Relaxed point defects in InVO4 (P2/c)

Each is one defect in a periodic cell, named by the atoms that it adds and removes. Nearby atoms may have rearranged, and its site needn't be the most stable one. Unless it was free, the lattice is the bulk crystal's, which may come from another functional.

One In vacancy (In15O64V16, net moment 1 μB), relaxed in r2SCAN+rVV10:
95
Lattice="9.4577 -5.6014 0.0408 -18.9154 0 -0.0815 0.4386 5.6014 -9.8543" pbc="T T T"
O -0.61 5.017 -9.674
O -14.71 5.026 -9.646
O -9.949 5.062 -9.601
O -5.354 5.064 -9.514
O -10.307 2.083 -9.402
O -5.301 2.038 -9.309
O -0.738 2.149 -9.336
O 3.92 2.094 -9.299
O -6.357 4.412 -9.036
V 0.401 1.035 -8.808
V -9.106 1.015 -8.711
In -16.181 3.908 -8.707
In -11.453 3.903 -8.748
V -4.272 0.983 -8.576
V 5.056 1.065 -8.491
In -1.988 3.954 -8.535
O -8.059 2.095 -8.013
O -12.664 2.156 -7.988
O 1.58 1.977 -7.943
O -3.05 2.077 -7.907
O -8.131 -0.561 -7.668
O 6.06 -0.476 -7.553
O -3.306 -0.567 -7.546
O -10.191 0.453 -7.271
O -0.325 0.376 -7.173
O -5.368 0.551 -7.165
O 4.077 0.628 -7.048
O -15.069 3.514 -6.914
O -10.37 3.455 -6.909
O -0.798 3.409 -6.836
O -5.502 3.483 -6.789
In -6.841 1.791 -6.34
V -9.149 -1.004 -6.213
V -4.425 -1.023 -6.169
In -11.574 1.582 -6.233
V 4.986 -1.021 -6.112
In -2.034 1.675 -6.12
In 2.607 1.743 -6.078
V 0.041 -1.01 -6.024
O 1.435 -1.973 -5.632
O -3.341 -2.184 -5.483
O -8.002 -2.081 -5.468
O 6.206 -2.107 -5.438
O -8.227 0.6 -5.26
O -3.486 0.521 -5.164
O -12.932 0.533 -5.078
O 1.213 0.544 -5.068
O -10.227 -0.522 -4.795
O -5.465 -0.556 -4.696
O -0.908 -0.622 -4.668
O 3.931 -0.522 -4.642
O -10.437 2.131 -4.493
O -5.753 2.124 -4.473
O -15.191 2.132 -4.388
O -0.951 2.073 -4.354
In 2.465 -1.657 -3.754
In -11.684 -1.607 -3.757
V -9.301 1.013 -3.789
V -4.634 1.037 -3.771
In -2.283 -1.833 -3.682
In -6.883 -1.644 -3.664
V -14.074 0.99 -3.699
V 0.246 1.048 -3.602
O 1.298 -3.455 -3.077
O -8.115 -3.457 -2.975
O 5.99 -3.5 -3.02
O -3.482 -3.471 -2.947
O -8.366 -0.529 -2.772
O -3.571 -0.558 -2.667
O 1.06 -0.552 -2.712
O -13.108 -0.518 -2.688
O -10.397 0.567 -2.372
O -5.647 0.545 -2.306
O -0.89 0.545 -2.199
O -15.11 0.59 -2.219
O -10.669 -2.077 -1.979
O -1.109 -2.154 -1.93
O 3.593 -2.074 -1.947
O -5.827 -2.057 -1.845
In 2.431 -3.841 -1.3
V -14.169 -1.018 -1.27
V -9.412 -1.035 -1.325
V -4.549 -1.012 -1.275
In -2.347 -3.979 -1.235
In 7.072 -3.945 -1.237
V -0.005 -1.019 -1.237
In -7.017 -3.804 -1.093
O -8.428 -2.178 -0.728
O -13.052 -2.187 -0.623
O 1.185 -2.111 -0.551
O -3.512 -2.134 -0.498
O -8.446 -5.075 -0.254
O 0.987 -5.002 -0.335
O -3.613 -5.183 -0.156
O 5.6 -5.105 -0.186
